Relaxed surfaces of Ca3Si2Li4N6 (C2/m)

Miller indices refer to the conventional cell with roughly a = 5.8 Å, b = 9.7 Å, c = 6.0 Å, beta = 97.5°. A slab's termination, or an adsorbate's site, needn't be the most stable one. Unless it was free, the lattice is the bulk crystal's, which may come from another functional.

A (20-1) slab (12 Ca, 16 Li, 24 N and 8 Si atoms), relaxed in r2SCAN:
60
Lattice="8.0356 0 0 -1.8571 7.8181 0 0 0 24.6055" pbc="T T F"
Li -0.227 4.207 7.583
Li 2.033 7.066 7.583
Ca -1.796 7.769 7.889
N 5.69 0.001 8.023
Si 5.888 1.697 7.977
N 7.492 2.282 8.023
Ca 2.07 2.499 8.228
Ca 4.225 5.227 8.228
N 4.589 2.724 8.381
N 1.591 5.093 8.389
N 2.315 0.022 8.615
N 6.693 5.561 8.615
Si 0.256 6.148 9.027
Li 4.132 0.746 9.232
Li 6.408 3.625 9.232
Li -0.079 2.213 10.123
Si 1.983 4.784 10.139
Li 4.008 7.384 10.123
N 1.775 3.085 10.54
N 3.587 5.378 10.54
N 0.653 5.835 10.781
Ca 4.13 3.087 10.893
Ca 2.048 0.593 10.968
Ca 6.075 5.689 10.968
N 7.582 0.359 11.131
N 4.653 0.807 11.294
N 6.469 3.104 11.294
Si 6.249 1.412 11.71
Li 0.282 3.92 11.686
Li 2.43 6.638 11.686
Si 7.936 0.079 12.895
Li 1.862 2.671 12.919
Li 4.01 5.39 12.919
N 1.496 0.685 13.311
N 5.858 6.205 13.311
N 6.603 1.132 13.475
Ca 4.101 0.898 13.637
Ca 6.252 3.62 13.637
Ca 0.162 6.222 13.713
N 3.639 3.474 13.825
N 0.704 3.931 14.066
N 2.517 6.224 14.066
Li 0.284 1.925 14.482
Si 2.309 4.525 14.467
Li 4.371 7.097 14.482
Li 2.016 0.745 15.374
Li 5.919 5.684 15.374
Si 4.036 3.161 15.579
N 3.834 1.469 15.99
N 5.635 3.749 15.99
N 2.701 4.216 16.216
N -0.297 6.585 16.224
Ca 0.067 4.082 16.378
Ca 2.222 6.81 16.378
N 0.459 1.49 16.582
N 4.835 7.027 16.582
Si -1.596 7.612 16.628
Ca 6.087 1.54 16.716
Li 2.259 2.243 17.023
Li 4.518 5.102 17.023
